Relaxed structures from a DFT study of an adlayer of PF3 on Ir(111)

They can include metastable forms and reference structures, such as a clean host or a free molecule. Learned potentials proposed many of the starting structures, and made any amorphous part.

A slab (F24Ir96P8), relaxed in rev-vdW-DF2 with the first 64 atoms held:
128
Lattice="10.9144 0 0 -5.4572 9.4522 0 0 0 27.5" pbc="T T F"
Ir 1.364 0.788 6
Ir 4.093 0.788 6
Ir 6.822 0.788 6
Ir 9.55 0.788 6
Ir 0 3.151 6
Ir 2.729 3.151 6
Ir 5.457 3.151 6
Ir 8.186 3.151 6
Ir -1.364 5.514 6
Ir 1.364 5.514 6
Ir 4.093 5.514 6
Ir 6.822 5.514 6
Ir -2.729 7.877 6
Ir 0 7.877 6
Ir 2.729 7.877 6
Ir 5.457 7.877 6
Ir 0 0 8.228
Ir 2.729 0 8.228
Ir 5.457 0 8.228
Ir 8.186 0 8.228
Ir -1.364 2.363 8.228
Ir 1.364 2.363 8.228
Ir 4.093 2.363 8.228
Ir 6.822 2.363 8.228
Ir -2.729 4.726 8.228
Ir 0 4.726 8.228
Ir 2.729 4.726 8.228
Ir 5.457 4.726 8.228
Ir -4.093 7.089 8.228
Ir -1.364 7.089 8.228
Ir 1.364 7.089 8.228
Ir 4.093 7.089 8.228
Ir 0 1.575 10.456
Ir 2.729 1.575 10.456
Ir 5.457 1.575 10.456
Ir 8.186 1.575 10.456
Ir -1.364 3.938 10.456
Ir 1.364 3.938 10.456
Ir 4.093 3.938 10.456
Ir 6.822 3.938 10.456
Ir -2.729 6.301 10.456
Ir 0 6.301 10.456
Ir 2.729 6.301 10.456
Ir 5.457 6.301 10.456
Ir -4.093 8.665 10.456
Ir -1.364 8.665 10.456
Ir 1.364 8.665 10.456
Ir 4.093 8.665 10.456
Ir 1.364 0.788 12.684
Ir 4.093 0.788 12.684
Ir 6.822 0.788 12.684
Ir 9.55 0.788 12.684
Ir 0 3.151 12.684
Ir 2.729 3.151 12.684
Ir 5.457 3.151 12.684
Ir 8.186 3.151 12.684
Ir -1.364 5.514 12.684
Ir 1.364 5.514 12.684
Ir 4.093 5.514 12.684
Ir 6.822 5.514 12.684
Ir -2.729 7.877 12.684
Ir 0 7.877 12.684
Ir 2.729 7.877 12.684
Ir 5.457 7.877 12.684
Ir 0.025 0 14.915
Ir 2.721 0.003 14.905
Ir 5.458 0.027 14.904
Ir 8.184 0.005 14.896
Ir -1.363 2.39 14.904
Ir 1.363 2.369 14.896
Ir 4.119 2.364 14.915
Ir 6.814 2.366 14.906
Ir -2.703 4.727 14.916
Ir -0.008 4.729 14.906
Ir 5.455 4.732 14.897
Ir 2.73 4.753 14.904
Ir -4.092 7.116 14.904
Ir -1.366 7.095 14.897
Ir 1.39 7.09 14.915
Ir 4.085 7.092 14.906
Ir -0.009 1.644 17.034
Ir 4.083 4.009 17.034
Ir -2.738 6.372 17.034
Ir 1.356 8.734 17.034
Ir 2.75 1.556 17.099
Ir 8.17 1.612 17.063
Ir 6.841 3.919 17.1
Ir 1.349 3.976 17.064
Ir 0.021 6.282 17.099
Ir 5.442 6.339 17.064
Ir 4.115 8.645 17.099
Ir -1.38 8.702 17.063
Ir 5.497 1.537 17.874
Ir -1.326 3.901 17.869
Ir 2.767 6.263 17.884
Ir -4.053 8.627 17.886
P 2.462 2.107 19.127
P 6.554 4.476 19.126
P -0.261 6.838 19.127
P 3.833 9.193 19.128
F 9.896 1.075 19.623
F 1.006 2.268 19.619
F 3.065 3.442 19.623
F 5.096 4.641 19.616
F 7.16 5.811 19.619
F -1.718 7.007 19.619
F 0.349 8.17 19.621
F 2.377 9.361 19.622
P 5.566 1.438 20.115
P -1.257 3.801 20.11
P 2.837 6.162 20.128
P -3.982 8.525 20.13
F 2.912 1.306 20.382
F 7 3.679 20.385
F 0.184 6.037 20.383
F 4.28 8.391 20.383
F 9.01 2.645 20.943
F 0.812 0.224 20.978
F 4.923 0.282 20.95
F 6.883 1.417 20.96
F 4.903 2.589 20.963
F 0.058 3.777 20.957
F -1.919 4.953 20.958
F 2.19 5.005 20.961
F 4.153 6.136 20.975
F 2.177 7.314 20.976
F 6.288 7.368 20.965
F -2.666 8.502 20.977
